Relaxed crystal structures

ZrCo4Cu (F-43m), relaxed in r2SCAN:
{"group": "F-43m", "cell": {"a": 6.735}, "sites": [["Zr", "4a", 0, 0, 0], ["Co", "16e", 0.625, 0.625, 0.625], ["Cu", "4c", 0.25, 0.25, 0.25]]}

ZrCo4Pt (F-43m), relaxed in r2SCAN:
{"group": "F-43m", "cell": {"a": 6.797}, "sites": [["Zr", "4a", 0, 0, 0], ["Co", "16e", 0.6246, 0.6246, 0.6246], ["Pt", "4c", 0.25, 0.25, 0.25]]}

ZrCo4Au (F-43m), relaxed in r2SCAN:
{"group": "F-43m", "cell": {"a": 6.857}, "sites": [["Zr", "4a", 0, 0, 0], ["Co", "16e", 0.6258, 0.6258, 0.6258], ["Au", "4c", 0.25, 0.25, 0.25]]}
